Relaxed point defects in NSrF2RbCa (P3m1)

Each is one defect in a periodic cell, named by the atoms that it adds and removes. Nearby atoms may have rearranged, and its site needn't be the most stable one. Unless it was free, the lattice is the bulk crystal's, which may come from another functional.

One F vacancy (Ca9F17N9Rb9Sr9, charge -1), loosely relaxed in r2SCAN:
53
Lattice="-11.0607 0 0 -5.5303 -9.5788 0 -5.5303 3.1929 9.4146" pbc="T T T"
N -16.592 -9.567 0.019
N -9.206 -9.575 0.002
N -14.753 -6.386 0.026
N -7.367 -6.392 0.024
N -5.526 -3.202 0.001
Sr -11.063 -4.257 1.34
Sr -12.9 -7.452 1.396
Sr -9.219 -7.454 1.396
Sr -5.528 -7.448 1.423
Sr -7.366 -4.259 1.392
Sr -3.683 -4.254 1.397
Sr -9.221 -1.066 1.394
Sr -5.531 -1.065 1.365
Sr -1.836 -1.073 1.395
F -14.705 -8.532 3.038
F -7.418 -8.542 3.037
F -12.832 -5.28 2.996
F -9.278 -5.286 2.992
F -5.525 -5.272 3.043
F -11.059 -2.199 3
F -11.062 -8.519 3.082
F -7.365 -2.126 3.082
F -3.694 -2.128 3.082
Rb -11.056 -6.368 4.838
Rb -12.883 -3.199 4.838
Rb -9.233 -3.204 4.832
Rb -14.645 -6.324 4.86
Rb -7.468 -6.337 4.856
Rb -16.591 -3.215 4.906
Rb -11.062 -0.106 4.856
Rb -14.735 0.006 4.902
Rb -7.393 0.01 4.906
F -11.054 -4.264 6.646
F -18.511 -4.166 6.668
F -14.672 -4.156 6.666
F -12.951 -1.162 6.671
F -9.175 -1.186 6.668
F -16.594 -1.067 6.654
F -14.856 2.129 6.676
F -7.254 2.144 6.673
Ca -20.279 -5.314 8.211
Ca -16.589 -5.312 8.205
Ca -12.9 -5.319 8.205
Ca -18.456 -2.142 8.193
Ca -14.725 -2.144 8.192
Ca -11.06 -2.135 8.212
Ca -12.919 1.047 8.201
Ca -16.592 1.079 8.199
Ca -9.206 1.059 8.206
N -18.44 -6.381 9.41
N -16.589 -3.21 9.385
N -14.731 0.008 9.393
N -7.39 0.008 9.386

One N vacancy (Ca9F18N8Rb9Sr9, charge +3), loosely relaxed in r2SCAN:
53
Lattice="-11.0607 0 0 -5.5303 -9.5788 0 -5.5303 3.1929 9.4146" pbc="T T T"
N -5.527 -3.19 0.003
Sr -12.899 -7.448 1.441
Sr -9.23 -7.45 1.441
Sr -11.066 -4.269 1.439
Sr -7.368 -4.256 1.371
Sr -3.688 -4.265 1.376
Sr -5.534 -1.06 1.375
Sr -5.531 -7.264 1.5
Sr -9.06 -1.152 1.501
Sr -1.997 -1.149 1.504
F -18.342 -8.56 2.996
F -9.181 -5.295 3.046
F -5.532 -5.338 3.04
F -7.394 -2.125 3.039
F -3.67 -2.121 3.035
F -11.059 -2.025 2.996
F -9.316 1.013 2.995
F -12.939 -5.303 3.053
F -5.536 1.021 3.053
Rb -11.056 -6.388 4.834
Rb -16.592 -3.195 4.844
Rb -18.446 -6.417 4.871
Rb -14.734 -6.423 4.873
Rb -12.869 -3.188 4.872
Rb -9.256 -3.189 4.875
Rb -14.721 0.024 4.871
Rb -11.063 -0.002 4.941
Rb -7.404 0.025 4.871
F -11.064 -4.379 6.737
F -18.425 -4.253 6.663
F -14.759 -4.255 6.659
F -16.594 -1.08 6.655
F -12.936 -1.092 6.692
F -9.188 -1.088 6.693
F -14.83 2.18 6.725
F -11.058 2.167 6.69
F -7.268 2.184 6.733
Ca -20.027 -5.18 8.051
Ca -13.164 -5.179 8.055
Ca -16.599 0.761 8.056
Ca -16.591 -5.311 8.214
Ca -18.425 -2.139 8.216
Ca -14.763 -2.138 8.212
Ca -11.065 -2.135 8.185
Ca -12.912 1.065 8.176
Ca -9.212 1.066 8.174
N -18.508 -6.375 9.408
N -14.676 -6.377 9.412
N -20.303 -3.267 9.406
N -12.884 -3.266 9.41
N -16.591 -3.194 9.407
N -18.391 0.06 9.413
N -14.799 0.058 9.41

One N vacancy (Ca9F18N8Rb9Sr9, charge +1), loosely relaxed in r2SCAN:
53
Lattice="-11.0607 0 0 -5.5303 -9.5788 0 -5.5303 3.1929 9.4146" pbc="T T T"
N -12.932 -9.571 -0.001
N -9.191 -9.57 0.002
Sr -12.899 -7.447 1.427
Sr -9.228 -7.446 1.428
Sr -5.529 -7.379 1.414
Sr -11.063 -4.271 1.427
Sr -7.372 -4.257 1.377
Sr -3.689 -4.259 1.38
Sr -9.151 -1.104 1.415
Sr -5.532 -1.069 1.379
Sr -1.913 -1.107 1.415
F -5.531 -5.33 3.047
F -14.756 -8.516 3.062
F -11.064 -8.515 3.075
F -7.369 -8.516 3.057
F -12.906 -5.322 3.076
F -9.217 -5.32 3.074
F -11.065 -2.131 3.063
F -7.381 -2.13 3.053
F -3.682 -2.125 3.055
Rb -18.423 -6.393 4.858
Rb -14.756 -6.397 4.861
Rb -11.06 -6.389 4.924
Rb -16.591 -3.194 4.887
Rb -12.903 -3.186 4.862
Rb -9.222 -3.183 4.861
Rb -14.737 0 4.864
Rb -11.061 -0.002 4.876
Rb -7.388 -0.005 4.861
F -11.059 -4.203 6.639
F -14.694 2.11 6.641
F -7.419 2.096 6.638
F -18.468 -4.28 6.671
F -14.718 -4.28 6.67
F -12.911 -1.075 6.658
F -9.214 -1.073 6.657
F -16.59 -1.028 6.67
F -11.06 2.133 6.66
Ca -16.592 -5.319 8.214
Ca -20.139 -5.241 8.152
Ca -13.047 -5.243 8.154
Ca -18.434 -2.133 8.217
Ca -14.751 -2.13 8.217
Ca -11.063 -2.132 8.179
Ca -16.596 0.901 8.154
Ca -12.906 1.064 8.179
Ca -9.217 1.064 8.18
N -20.285 -3.221 9.412
N -16.593 -3.195 9.401
N -12.9 -3.224 9.413
N -18.413 0.016 9.413
N -14.772 0.019 9.412
N -11.059 0 9.411

One N vacancy (Ca9F18N8Rb9Sr9, charge +2, atomic moments summing to 0.2 μB), relaxed in r2SCAN:
53
Lattice="-11.0607 0 0 -5.5303 -9.5788 0 -5.5303 3.1929 9.4146" pbc="T T T"
N -9.168 -9.569 -0.001
N -5.531 -3.194 0.003
Sr -12.896 -7.446 1.431
Sr -9.231 -7.444 1.432
Sr -11.061 -4.272 1.431
Sr -7.374 -4.258 1.384
Sr -3.687 -4.258 1.384
Sr -5.531 -1.065 1.384
Sr -5.532 -7.33 1.458
Sr -9.112 -1.128 1.458
Sr -1.95 -1.126 1.459
F -14.806 -8.548 3.031
F -7.324 -8.541 3.03
F -11.06 -2.071 3.033
F -11.066 -8.538 3.064
F -12.924 -5.313 3.064
F -9.198 -5.307 3.064
F -5.532 -5.345 3.051
F -7.394 -2.122 3.053
F -3.668 -2.116 3.054
Rb -18.441 -6.414 4.868
Rb -14.738 -6.417 4.868
Rb -11.058 -6.387 4.858
Rb -16.592 -3.194 4.862
Rb -12.877 -3.189 4.868
Rb -9.247 -3.188 4.871
Rb -14.729 0.021 4.869
Rb -11.064 -0.002 4.912
Rb -7.396 0.019 4.869
F -18.45 -4.27 6.652
F -14.736 -4.269 6.651
F -11.063 -4.323 6.694
F -12.929 -1.085 6.67
F -9.198 -1.079 6.67
F -16.59 -1.048 6.65
F -14.794 2.157 6.693
F -11.056 2.153 6.67
F -7.313 2.158 6.694
Ca -20.082 -5.21 8.099
Ca -13.104 -5.208 8.101
Ca -16.594 0.834 8.101
Ca -16.592 -5.318 8.209
Ca -18.434 -2.134 8.209
Ca -14.752 -2.132 8.21
Ca -11.064 -2.132 8.183
Ca -12.908 1.065 8.182
Ca -9.217 1.064 8.183
N -18.485 -6.378 9.413
N -20.297 -3.242 9.411
N -16.593 -3.193 9.399
N -12.89 -3.242 9.412
N -18.401 0.038 9.412
N -14.783 0.038 9.411

One Rb vacancy (Ca9F18N9Rb8Sr9, charge -1), loosely relaxed in r2SCAN:
53
Lattice="-11.0607 0 0 -5.5303 -9.5788 0 -5.5303 3.1929 9.4146" pbc="T T T"
N -9.219 -3.196 -0.001
N -5.524 -3.19 0.025
Sr -12.902 -7.455 1.373
Sr -9.218 -7.456 1.377
Sr -5.526 -7.465 1.395
Sr -11.063 -4.263 1.376
Sr -7.371 -4.262 1.396
Sr -3.682 -4.263 1.402
Sr -9.228 -1.056 1.394
Sr -5.53 -1.059 1.404
Sr -1.829 -1.058 1.396
F -14.687 -8.478 2.969
F -7.431 -8.485 2.965
F -11.059 -2.2 2.963
F -12.921 -5.316 3.111
F -9.187 -5.309 3.111
F -5.525 -5.306 3.086
F -7.359 -2.139 3.085
F -3.701 -2.141 3.085
F -5.534 1.038 3.115
Rb -18.366 -6.507 4.863
Rb -14.801 -6.495 4.866
Rb -11.052 -6.389 4.868
Rb -16.591 -3.195 4.909
Rb -12.835 -3.088 4.862
Rb -9.283 -3.09 4.864
Rb -14.621 0.001 4.862
Rb -7.503 -0.001 4.866
F -18.496 -4.307 6.57
F -14.683 -4.291 6.573
F -11.062 -4.267 6.628
F -16.587 -0.995 6.575
F -14.738 2.124 6.629
F -7.363 2.128 6.625
F -12.968 -1.106 6.745
F -9.151 -1.111 6.75
F -11.05 2.2 6.75
Ca -16.589 -5.358 8.189
Ca -20.273 -5.326 8.19
Ca -12.903 -5.326 8.188
Ca -18.464 -2.115 8.188
Ca -14.712 -2.114 8.185
Ca -11.062 -2.108 8.205
Ca -12.888 1.045 8.203
Ca -16.594 1.06 8.19
Ca -9.235 1.054 8.196
N -11.059 -6.386 9.384
N -16.587 -3.193 9.365
N -12.905 -3.199 9.413
N -9.214 -3.193 9.409
N -7.372 -0.003 9.411
N -12.899 3.189 9.408
N -9.217 3.19 9.411

One Sr vacancy (Ca9F18N9Rb9Sr8, charge -2), loosely relaxed in r2SCAN:
53
Lattice="-11.0607 0 0 -5.5303 -9.5788 0 -5.5303 3.1929 9.4146" pbc="T T T"
N -12.912 -9.574 0.007
N -11.062 -6.393 0.036
N -12.915 -3.191 0.036
N -9.206 -3.189 0.035
N -5.527 -3.198 0.01
N -3.675 0.003 0.015
Sr -12.978 -7.443 1.389
Sr -9.137 -7.437 1.385
Sr -11.059 -4.254 1.403
Sr -7.336 -4.337 1.384
Sr -3.718 -4.334 1.388
Sr -5.533 -1.061 1.38
Sr -9.266 -1 1.387
Sr -1.787 -1.004 1.388
F -11.062 -8.486 3.088
F -12.88 -5.298 3.132
F -9.238 -5.311 3.13
F -11.065 -2.154 3.135
F -7.398 -2.142 3.081
F -3.664 -2.139 3.083
F -5.53 -5.059 3.178
F -8.986 0.928 3.181
F -2.079 0.93 3.179
Rb -18.376 -6.42 4.783
Rb -14.805 -6.421 4.773
Rb -11.063 0.066 4.78
Rb -11.064 -6.404 4.935
Rb -12.928 -3.181 4.942
Rb -9.199 -3.185 4.931
Rb -16.592 -3.085 4.882
Rb -14.845 -0.051 4.883
Rb -7.282 -0.056 4.887
F -18.333 -4.28 6.546
F -14.859 -4.295 6.544
F -12.94 -0.956 6.545
F -9.189 -0.971 6.545
F -14.678 2.058 6.546
F -7.455 2.055 6.542
F -11.056 2.126 6.617
F -11.061 -4.255 6.675
F -16.588 -1.062 6.718
Ca -16.585 -5.313 8.222
Ca -18.395 -2.105 8.204
Ca -14.788 -2.105 8.208
Ca -16.592 1.015 8.216
Ca -12.913 1.055 8.216
Ca -9.203 1.059 8.217
Ca -20.373 -5.266 8.316
Ca -12.803 -5.269 8.32
Ca -11.053 -2.247 8.326
N -13.04 -3.115 9.258
N -9.074 -3.117 9.268
N -5.527 3.036 9.263

One Sr vacancy (Ca9F18N9Rb9Sr8, charge -1, atomic moments summing to 0.7 μB), relaxed in r2SCAN:
53
Lattice="-11.0607 0 0 -5.5303 -9.5788 0 -5.5303 3.1929 9.4146" pbc="T T T"
N -12.91 -9.567 0.004
N -9.195 -9.563 0.015
N -11.101 -6.387 0.029
N -12.927 -3.234 0.022
N -9.217 -3.204 0.026
Sr -12.932 -7.487 1.428
Sr -9.13 -7.441 1.404
Sr -11.061 -4.264 1.432
Sr -7.336 -4.314 1.4
Sr -3.735 -4.262 1.418
Sr -5.523 -1.062 1.382
Sr -9.252 -1.015 1.4
Sr -1.793 -1.001 1.394
F -11.065 -8.487 3.077
F -12.906 -5.318 3.108
F -9.234 -5.329 3.117
F -3.683 -2.151 3.077
F -11.077 -2.142 3.112
F -7.369 -2.139 3.079
F -5.513 -5.063 3.167
F -8.973 0.944 3.165
F -2.081 0.93 3.173
Rb -18.372 -6.411 4.784
Rb -14.799 -6.417 4.795
Rb -11.051 0.075 4.77
Rb -11.075 -6.403 4.923
Rb -12.929 -3.197 4.919
Rb -9.2 -3.186 4.882
Rb -16.598 -3.111 4.905
Rb -14.83 -0.054 4.909
Rb -7.304 -0.059 4.909
F -14.842 -4.288 6.574
F -18.383 -4.25 6.594
F -12.888 -0.989 6.58
F -9.214 -1.028 6.597
F -14.68 2.089 6.577
F -11.059 2.129 6.642
F -7.45 2.062 6.575
F -11.035 -4.24 6.652
F -16.617 -1.095 6.745
Ca -20.339 -5.361 8.245
Ca -16.574 -5.307 8.206
Ca -18.39 -2.1 8.202
Ca -14.787 -2.101 8.203
Ca -11.119 -2.118 8.213
Ca -16.589 1.003 8.202
Ca -12.921 1.062 8.212
Ca -9.198 1.081 8.205
Ca -12.78 -5.255 8.316
N -13.003 -3.086 9.261
N -9.137 -3.136 9.272
N -5.5 3.029 9.252
N -11.054 0.002 9.407

One Ca vacancy (Ca8F18N9Rb9Sr9, charge -1, atomic moments summing to 0.7 μB), loosely relaxed in r2SCAN:
53
Lattice="-11.0607 0 0 -5.5303 -9.5788 0 -5.5303 3.1929 9.4146" pbc="T T T"
N -14.759 -6.414 0.009
N -5.672 -3.283 0.029
N -7.391 -0.009 0.002
N -9.243 -9.369 0.097
N -12.747 -3.322 0.104
Sr -3.651 -4.258 1.326
Sr -5.491 -1.052 1.312
Sr -1.941 -1.128 1.257
Sr -12.901 -7.461 1.395
Sr -5.537 -7.479 1.416
Sr -9.206 -7.397 1.411
Sr -11.011 -4.271 1.411
Sr -7.383 -4.259 1.39
Sr -9.236 -1.066 1.414
F -9.151 -5.276 3.007
F -3.716 -2.155 3.032
F -18.385 -8.514 3.13
F -12.969 -5.354 3.11
F -16.544 -5.326 3.108
F -11.036 -2.081 3.132
F -7.359 -2.088 3.112
F -5.587 1.024 3.112
F -9.213 1.062 3.132
Rb -10.983 -6.339 4.778
Rb -7.423 -6.335 4.797
Rb -9.2 -3.255 4.793
Rb -12.901 -3.188 4.827
Rb -14.742 -0.009 4.821
Rb -16.591 -3.193 4.858
Rb -14.755 -6.469 5.049
Rb -11.008 0.031 5.021
Rb -7.442 0.028 5.047
F -16.893 -7.304 6.586
F -12.609 -7.287 6.563
F -18.441 -4.249 6.617
F -14.731 -4.219 6.619
F -11.05 -4.244 6.603
F -9.241 -1.399 6.587
F -16.545 -1.073 6.612
F -12.937 -1.085 6.603
F -14.743 2.111 6.602
Ca -12.952 1.126 8.15
Ca -20.289 -5.336 8.213
Ca -16.58 -5.331 8.203
Ca -12.924 -5.35 8.197
Ca -11.025 -2.205 8.161
Ca -18.444 -2.12 8.203
Ca -14.738 -2.123 8.192
Ca -16.627 1.063 8.186
N -16.586 -3.186 9.407
N -12.87 -3.163 9.404
N -14.709 0.017 9.397
N -5.535 3.185 9.413

One interstitial F atom (Ca9F19N9Rb9Sr9, charge -1), loosely relaxed in r2SCAN:
55
Lattice="-11.0607 0 0 -5.5303 -9.5788 0 -5.5303 3.1929 9.4146" pbc="T T T"
N -14.746 -6.399 0.067
N -11.048 0.007 0.067
N -7.385 0.01 0.067
Sr -9.218 -7.452 1.332
Sr -11.064 -4.259 1.331
Sr -7.369 -4.256 1.331
Sr -12.899 -7.447 1.425
Sr -5.531 -7.447 1.423
Sr -3.685 -4.256 1.396
Sr -9.214 -1.067 1.422
Sr -5.53 -1.067 1.395
Sr -1.847 -1.069 1.392
F -9.211 -5.316 2.943
F -14.75 -8.514 3.026
F -11.009 -8.507 3.066
F -7.422 -8.518 3.064
F -12.871 -5.276 3.068
F -5.55 -5.28 3.069
F -11.088 -2.17 3.065
F -7.352 -2.167 3.069
F -3.687 -2.128 3.117
Rb -10.975 -6.337 4.764
Rb -7.443 -6.346 4.763
Rb -9.217 -3.276 4.765
Rb -14.739 -6.301 4.879
Rb -16.613 -3.207 4.896
Rb -12.883 -3.205 4.897
Rb -14.746 0.026 4.896
Rb -11.133 -0.043 4.885
Rb -7.297 -0.037 4.881
F -9.214 1.066 6.059
F -18.48 -4.289 6.637
F -11.017 -4.278 6.64
F -14.748 -4.187 6.631
F -16.527 -1.104 6.631
F -12.971 -1.105 6.634
F -14.738 2.177 6.641
F -17.015 -7.212 6.693
F -12.469 -7.203 6.686
F -9.221 -1.555 6.696
Ca -20.278 -5.322 8.24
Ca -16.641 -5.348 8.193
Ca -12.852 -5.346 8.194
Ca -18.481 -2.163 8.193
Ca -11.017 -2.167 8.196
Ca -14.748 -2.132 8.171
Ca -16.585 1.119 8.193
Ca -12.912 1.119 8.196
Ca -9.218 1.063 8.245
N -14.747 -6.381 9.401
N -16.603 -3.201 9.387
N -12.893 -3.201 9.392
N -14.748 0.012 9.393
N -11.061 -0.002 9.401
N -7.37 -0.003 9.4

One interstitial N atom (Ca9F18N10Rb9Sr9, charge +1, atomic moments summing to 1.2 μB), loosely relaxed in r2SCAN:
55
Lattice="-11.0607 0 0 -5.5303 -9.5788 0 -5.5303 3.1929 9.4146" pbc="T T T"
N -12.954 -9.56 0.003
N -9.172 -9.56 0
N -11.062 -6.397 0.002
N -7.382 -6.365 0.049
N -5.534 -3.167 0.001
N -14.736 -6.373 0.054
N -5.536 -9.09 0.284
Sr -11.06 -4.304 1.432
Sr -7.397 -4.198 1.389
Sr -3.663 -4.203 1.378
Sr -9.208 -1.086 1.37
Sr -1.859 -1.089 1.367
Sr -5.53 -1.047 1.372
Sr -12.89 -7.446 1.462
Sr -9.231 -7.447 1.461
Sr -5.531 -7.142 1.597
F -3.623 -2.154 3.012
F -11.06 -2.05 3.026
F -7.434 -2.142 3.013
F -14.761 -8.472 3.09
F -7.366 -8.457 3.091
F -12.857 -5.342 3.113
F -9.259 -5.327 3.113
F -5.523 -5.185 3.133
F -5.533 1.036 3.099
Rb -14.701 -0.09 4.806
Rb -7.421 -0.083 4.811
Rb -18.436 -6.337 4.903
Rb -14.736 -6.347 4.898
Rb -16.588 -3.183 4.888
Rb -12.84 -3.203 4.853
Rb -9.272 -3.187 4.858
Rb -11.073 0.049 4.898
Rb -11.052 -6.479 5.021
F -16.592 -1.146 6.588
F -14.592 1.933 6.552
F -7.511 1.944 6.559
F -11.05 -4.293 6.723
F -18.512 -4.202 6.683
F -14.662 -4.213 6.68
F -12.871 -1.138 6.663
F -9.264 -1.101 6.654
F -11.051 2.196 6.676
Ca -16.595 0.657 8.035
Ca -16.592 -5.321 8.242
Ca -20.187 -5.163 8.201
Ca -12.999 -5.173 8.206
Ca -18.465 -2.176 8.233
Ca -14.718 -2.173 8.228
Ca -11.055 -2.076 8.221
Ca -12.941 1.082 8.168
Ca -9.189 1.07 8.168
N -5.524 2.761 8.84
N -18.405 -0.018 9.412
N -14.772 -0.017 9.408

One interstitial N atom (Ca9F18N10Rb9Sr9, charge +3), loosely relaxed in r2SCAN:
55
Lattice="-11.0607 0 0 -5.5303 -9.5788 0 -5.5303 3.1929 9.4146" pbc="T T T"
N -11.145 -6.401 0.013
N -5.476 -3.303 0.001
N -12.868 -3.216 0.004
N -9.24 -3.108 0.014
N -7.415 -6.366 0.141
N -15.316 -8.186 0.462
Sr -5.47 -1.091 1.346
Sr -12.948 -7.582 1.419
Sr -3.666 -4.245 1.414
Sr -7.415 -4.146 1.449
Sr -1.84 -1.09 1.409
Sr -9.131 -0.961 1.422
Sr -9.342 -7.476 1.451
Sr -11.053 -4.258 1.457
Sr -5.929 -7.215 1.879
F -3.64 -2.152 2.928
F -12.956 -5.374 2.986
F -11.043 -2.054 2.988
F -7.349 -2.029 3.024
F -5.608 0.993 3.027
F -9.149 -5.362 3.093
F -16.519 -5.2 3.161
F -12.978 0.953 3.153
F -9.255 1.09 3.287
Rb -11.093 -6.381 4.812
Rb -12.933 -3.173 4.774
Rb -9.24 -3.163 4.812
Rb -18.358 -6.427 4.916
Rb -16.558 -3.11 4.88
Rb -14.799 -0.072 4.879
Rb -7.389 0.011 4.934
Rb -14.637 -6.35 5
Rb -11.039 -0.108 4.996
F -18.426 -4.211 6.6
F -11.193 -4.181 6.562
F -14.78 2.09 6.597
F -14.685 -4.163 6.735
F -12.951 -1.164 6.731
F -10.97 2.076 6.667
F -9.123 -1.216 6.774
F -16.614 -1.055 6.76
F -7.186 2.13 6.777
Ca -19.913 -5.538 7.791
Ca -18.293 -2.083 8.137
Ca -16.561 0.917 8.146
Ca -16.476 -5.33 8.186
Ca -12.909 -5.158 8.185
Ca -11.209 -2.207 8.188
Ca -14.756 -2.12 8.248
Ca -12.841 0.96 8.174
Ca -9.174 1.038 8.184
N -18.359 -6.438 9.242
N -14.621 -6.378 9.411
N -10.751 -5.807 9.394
N -9.568 -3.759 9.391

One interstitial N atom (Ca9F18N10Rb9Sr9, charge -1), loosely relaxed in r2SCAN:
55
Lattice="-11.0607 0 0 -5.5303 -9.5788 0 -5.5303 3.1929 9.4146" pbc="T T T"
N -12.894 -9.554 0.007
N -9.158 -9.552 0.016
N -11.027 -6.413 0.042
N -5.496 -3.141 0.018
N -14.698 -6.293 0.066
N -7.355 -6.293 0.06
N -16.557 -9.011 0.435
Sr -1.712 -1.055 1.307
Sr -9.281 -1.049 1.305
Sr -12.897 -7.449 1.449
Sr -9.151 -7.441 1.45
Sr -11.026 -4.293 1.407
Sr -7.372 -4.175 1.398
Sr -3.624 -4.173 1.402
Sr -5.499 -1.027 1.369
Sr -5.496 -7.151 1.638
F -14.625 -2.143 3.048
F -7.436 -2.149 3.046
F -11.031 -2.103 3.076
F -5.5 1.022 3.131
F -14.648 -8.341 3.21
F -7.409 -8.341 3.212
F -12.794 -5.332 3.157
F -9.255 -5.318 3.158
F -5.486 -5.13 3.178
Rb -16.562 -3.092 4.849
Rb -14.663 -0.099 4.821
Rb -7.4 -0.101 4.814
Rb -11.029 0.093 4.835
Rb -18.387 -6.243 4.947
Rb -12.822 -3.206 4.892
Rb -9.243 -3.195 4.894
Rb -14.716 -6.249 4.955
Rb -11.025 -6.514 5.063
F -14.489 1.926 6.507
F -7.554 1.915 6.51
F -18.383 -4.105 6.642
F -14.749 -4.102 6.644
F -16.564 -1.088 6.579
F -12.782 -1.098 6.618
F -9.279 -1.089 6.623
F -11.027 2.189 6.646
F -11.029 -4.286 6.716
Ca -16.559 0.76 8.07
Ca -16.552 -5.292 8.242
Ca -18.436 -2.183 8.238
Ca -14.681 -2.176 8.24
Ca -12.91 1.095 8.192
Ca -9.144 1.096 8.195
Ca -20.353 -5.244 8.342
Ca -12.756 -5.248 8.344
Ca -11.025 -2.046 8.259
N -5.494 2.715 8.945
N -18.404 -0.076 9.391
N -14.712 -0.071 9.393

One interstitial N atom (Ca9F18N10Rb9Sr9, charge -3), loosely relaxed in r2SCAN:
55
Lattice="-11.0607 0 0 -5.5303 -9.5788 0 -5.5303 3.1929 9.4146" pbc="T T T"
N -9.211 -9.536 0.021
N -12.873 -3.206 0.024
N -5.551 -3.206 0.037
N -14.743 -6.397 0.118
N -11.044 0.014 0.095
N -7.387 0.015 0.107
Sr -9.215 -7.429 1.332
Sr -11.047 -4.259 1.332
Sr -7.377 -4.259 1.334
Sr -5.527 -7.44 1.448
Sr -3.682 -4.241 1.395
Sr -9.213 -1.06 1.447
Sr -5.515 -1.066 1.384
Sr -1.856 -1.071 1.378
Sr -12.894 -7.44 1.452
F -14.739 -8.505 2.799
F -10.947 -8.437 3.016
F -7.498 -8.437 3.004
F -12.79 -5.26 3.025
F -9.205 -5.309 2.96
F -5.623 -5.259 3.029
F -11.067 -2.265 3.009
F -7.36 -2.242 3.02
F -3.686 -2.127 3.105
Rb -7.426 -6.353 4.746
Rb -10.976 -6.339 4.747
Rb -9.215 -3.245 4.741
Rb -11.229 -0.091 4.824
Rb -14.73 -6.313 4.901
Rb -16.614 -3.212 4.895
Rb -12.891 -3.22 4.893
Rb -14.756 0.025 4.887
Rb -7.256 -0.048 4.87
N -9.275 0.976 5.923
F -18.474 -4.29 6.634
F -11.025 -4.281 6.635
F -14.74 2.168 6.636
F -14.755 -4.128 6.686
F -16.471 -1.143 6.687
F -13.036 -1.141 6.684
F -17.223 -7.058 6.806
F -12.289 -7.09 6.773
F -9.198 -1.852 6.823
Ca -9.228 1.058 8.116
Ca -16.629 -5.335 8.213
Ca -12.855 -5.341 8.206
Ca -18.465 -2.15 8.213
Ca -14.744 -2.126 8.169
Ca -11.013 -2.146 8.21
Ca -16.59 1.118 8.208
Ca -12.894 1.119 8.209
Ca -20.269 -5.304 8.272
N -16.599 -3.195 9.387
N -12.885 -3.197 9.385
N -14.743 0.024 9.385

One interstitial N atom (Ca9F18N10Rb9Sr9, charge +2, atomic moments summing to 0.6 μB), loosely relaxed in r2SCAN:
55
Lattice="-11.0607 0 0 -5.5303 -9.5788 0 -5.5303 3.1929 9.4146" pbc="T T T"
N -12.956 -9.555 0.014
N -14.748 -6.397 0.049
N -11.052 -6.386 0
N -7.366 -6.415 0.039
N -5.54 -3.191 0.008
N -5.525 -9.096 0.255
Sr -11.064 -4.299 1.444
Sr -7.394 -4.2 1.388
Sr -3.661 -4.196 1.386
Sr -9.147 -1.1 1.438
Sr -5.519 -1.06 1.37
Sr -1.898 -1.103 1.403
Sr -9.228 -7.451 1.468
Sr -12.892 -7.445 1.464
Sr -5.524 -7.122 1.621
F -7.424 -2.14 3.013
F -3.629 -2.135 3.007
F -11.058 -2.041 3.008
F -14.795 -8.5 3.059
F -7.343 -8.481 3.061
F -12.877 -5.33 3.089
F -9.23 -5.312 3.082
F -5.527 -5.172 3.112
F -5.535 1.02 3.075
Rb -12.843 -3.198 4.85
Rb -14.703 -0.066 4.823
Rb -7.421 -0.057 4.831
Rb -14.738 -6.364 4.894
Rb -18.43 -6.348 4.894
Rb -16.59 -3.178 4.871
Rb -9.271 -3.189 4.864
Rb -11.078 0.032 4.923
Rb -11.044 -6.462 4.972
F -16.586 -1.175 6.613
F -14.617 1.981 6.587
F -7.46 1.998 6.608
F -11.054 -4.317 6.735
F -18.495 -4.205 6.694
F -14.687 -4.204 6.682
F -12.9 -1.143 6.688
F -9.242 -1.104 6.682
F -11.053 2.189 6.69
Ca -16.611 0.633 8.018
Ca -13.077 -5.174 8.135
Ca -16.601 -5.327 8.229
Ca -20.134 -5.164 8.161
Ca -18.456 -2.186 8.226
Ca -14.74 -2.185 8.214
Ca -11.059 -2.087 8.201
Ca -12.935 1.102 8.171
Ca -9.202 1.085 8.174
N -5.516 2.742 8.893
N -14.697 -6.355 9.412
N -18.404 0.004 9.404
N -14.787 0.028 9.409

One interstitial N atom (Ca9F18N10Rb9Sr9, charge -2, atomic moments summing to 0.7 μB), loosely relaxed in r2SCAN:
55
Lattice="-11.0607 0 0 -5.5303 -9.5788 0 -5.5303 3.1929 9.4146" pbc="T T T"
N -12.889 -3.224 0.02
N -5.551 -3.22 0.012
N -14.748 -6.409 0.079
N -11.05 -0.015 0.089
N -7.383 -0.018 0.086
N -3.689 -0.019 0.063
Sr -9.221 -7.483 1.33
Sr -11.054 -4.286 1.326
Sr -7.387 -4.286 1.331
Sr -12.893 -7.481 1.415
Sr -5.547 -7.479 1.418
Sr -3.691 -4.252 1.387
Sr -9.222 -1.079 1.446
Sr -5.535 -1.088 1.425
Sr -1.832 -1.082 1.433
F -14.75 -8.525 2.87
F -9.236 -5.346 2.935
F -12.75 -5.217 3.007
F -5.7 -5.237 3.008
F -10.987 -8.509 3.062
F -7.406 -8.528 3.071
F -7.383 -2.199 3.056
F -11.065 -2.143 3.079
F -14.757 -2.168 3.157
Rb -14.753 -6.029 4.632
Rb -7.473 -6.36 4.745
Rb -9.231 -3.3 4.745
Rb -11.007 -6.364 4.756
Rb -16.665 -3.178 4.916
Rb -12.83 -3.154 4.913
Rb -14.722 0.026 4.906
Rb -7.334 -0.013 4.91
Rb -10.981 0.073 4.99
N -9.119 1.461 6.02
F -18.511 -4.31 6.629
F -11.004 -4.302 6.638
F -14.739 -4.115 6.618
F -17.239 -7.252 6.725
F -9.239 -1.618 6.691
F -16.498 -1.1 6.66
F -12.952 -1.088 6.663
F -14.758 2.173 6.653
F -12.272 -7.223 6.764
Ca -20.285 -5.359 8.241
Ca -16.629 -5.426 8.185
Ca -12.875 -5.414 8.186
Ca -18.492 -2.176 8.203
Ca -14.754 -2.167 8.155
Ca -11.022 -2.174 8.202
Ca -16.572 1.073 8.212
Ca -12.93 1.069 8.212
Ca -9.21 1.064 8.238
N -16.605 -3.233 9.359
N -12.9 -3.229 9.365
N -14.749 -0.013 9.399
